Relaxed structures: Hf2CoN2

In Hf2CoN2, a fraction x of the Co atoms was replaced by Fe. Every composition used one cell of 15 atoms with 3 of these sites, and the atoms and the lattice relaxed.

Hf2CoN2 (Fmmm), spin-polarized, relaxed in r2SCAN (VASP):
{"group": "Fmmm", "cell": {"a": 4.427, "b": 4.428, "c": 11.808}, "sites": [["Co", "4a", 0, 0, 0], ["Hf", "8i", 0, 0, 0.3557], ["N", "8i", 0, 0, 0.1666]]}

Hf2CoN2 (Fmmm), spin-polarized, relaxed in PBEsol (VASP):
{"group": "Fmmm", "cell": {"a": 4.419, "b": 4.421, "c": 11.591}, "sites": [["Co", "4a", 0, 0, 0], ["Hf", "8i", 0, 0, 0.3547], ["N", "8i", 0, 0, 0.1652]]}

Hf6FeCo2N6 (Fmmm), spin-polarized, relaxed in PBEsol (VASP):
{"group": "Fmmm", "cell": {"a": 4.414, "b": 11.66, "c": 13.233}, "sites": [["Co", "8i", 0, 0, 0.3348], ["Fe", "4a", 0, 0, 0], ["Hf", "8h", 0, 0.1459, 0.5], ["Hf", "16m", 0, 0.1453, 0.1661], ["N", "8h", 0, 0.1668, 0], ["N", "16m", 0, 0.165, 0.3328]]}

Hf6Fe2CoN6 (Fmmm), spin-polarized, relaxed in PBEsol (VASP):
{"group": "Fmmm", "cell": {"a": 4.417, "b": 11.663, "c": 13.241}, "sites": [["Co", "4b", 0, 0, 0.5], ["Fe", "8i", 0, 0, 0.1686], ["Hf", "8h", 0, 0.1448, 0], ["Hf", "16m", 0, 0.1454, 0.3331], ["N", "8h", 0, 0.1649, 0.5], ["N", "16m", 0, 0.166, 0.1662]]}

Hf2FeN2 (I4/mmm), spin-polarized, relaxed in r2SCAN (VASP):
{"group": "I4/mmm", "cell": {"a": 3.156, "c": 11.738}, "sites": [["Fe", "2a", 0, 0, 0], ["Hf", "4e", 0, 0, 0.3555], ["N", "4e", 0, 0, 0.1655]]}

Hf2FeN2 (I4/mmm), spin-polarized, relaxed in PBEsol (VASP):
{"group": "I4/mmm", "cell": {"a": 3.111, "c": 11.727}, "sites": [["Fe", "2a", 0, 0, 0], ["Hf", "4e", 0, 0, 0.3551], ["N", "4e", 0, 0, 0.1663]]}
